Relaxed surfaces of YB6 (Pm-3m)

Miller indices refer to the conventional cell with roughly a = 4.1 Å. A slab's termination, or an adsorbate's site, needn't be the most stable one. Unless it was free, the lattice is the bulk crystal's, which may come from another functional.

A (100) slab (24 B and 4 Y atoms), relaxed in RPBE:
28
Lattice="4.1251 0 0 0 8.2503 0 0 0 23.5503" pbc="T T F"
Y 0 0 8.143
B 2.063 1.869 8.435
B 2.063 6.381 8.435
B 2.063 3.285 9.539
B 2.063 4.965 9.539
B 0.83 2.05 9.684
B 3.295 2.05 9.684
B 0.83 6.2 9.684
B 3.295 6.2 9.684
B 2.063 0.81 9.874
B 2.063 7.44 9.874
B 2.063 2.112 10.941
B 2.063 6.138 10.941
Y 0 4.125 11.435
Y 0 0 12.115
B 2.063 2.013 12.609
B 2.063 6.237 12.609
B 2.063 3.315 13.676
B 2.063 4.935 13.676
B 0.83 2.075 13.866
B 3.295 2.075 13.866
B 0.83 6.175 13.866
B 3.295 6.175 13.866
B 2.063 0.84 14.011
B 2.063 7.41 14.011
B 2.063 2.256 15.116
B 2.063 5.994 15.116
Y 0 4.125 15.407

A (100) slab with CO added as an adsorbate (48 B, 1 C, 1 O and 8 Y atoms), relaxed in RPBE with the first 30 atoms held:
58
Lattice="8.2503 0 0 0 8.2503 0 0 0 23.5503" pbc="T T F"
Y 0 0 6.893
Y 4.125 0 6.893
B 2.063 1.869 7.185
B 6.188 1.869 7.185
B 2.063 6.381 7.185
B 6.188 6.381 7.185
B 2.063 3.285 8.289
B 6.188 3.285 8.289
B 2.063 4.965 8.289
B 6.188 4.965 8.289
B 0.83 2.05 8.434
B 3.295 2.05 8.434
B 4.955 2.05 8.434
B 7.421 2.05 8.434
B 0.83 6.2 8.434
B 3.295 6.2 8.434
B 4.955 6.2 8.434
B 7.421 6.2 8.434
B 2.063 0.81 8.624
B 6.188 0.81 8.624
B 2.063 7.44 8.624
B 6.188 7.44 8.624
B 2.063 2.112 9.691
B 6.188 2.112 9.691
B 2.063 6.138 9.691
B 6.188 6.138 9.691
Y 0 4.125 10.185
Y 4.125 4.125 10.185
Y 0 0 10.865
Y 4.125 0 10.865
B 6.189 1.999 11.344
B 2.064 2.113 11.356
B 2.064 6.215 11.36
B 6.189 6.238 11.356
B 6.189 3.302 12.404
B 6.189 4.932 12.421
B 2.064 3.363 12.5
B 0.833 2.107 12.624
B 3.294 2.108 12.624
B 4.959 2.065 12.6
B 7.419 2.065 12.6
B 2.064 4.985 12.553
B 0.818 6.208 12.606
B 3.31 6.207 12.606
B 4.961 6.178 12.629
B 7.417 6.178 12.629
B 2.064 7.482 12.644
B 2.064 0.893 12.712
B 6.189 0.828 12.757
B 6.189 7.401 12.772
B 6.189 2.24 13.861
B 2.064 2.275 13.89
B 6.189 5.97 13.889
B 2.064 6.205 13.854
Y 4.298 4.025 14.158
Y 8.079 4.025 14.158
C 2.061 6.274 15.328
O 2.057 6.402 16.494
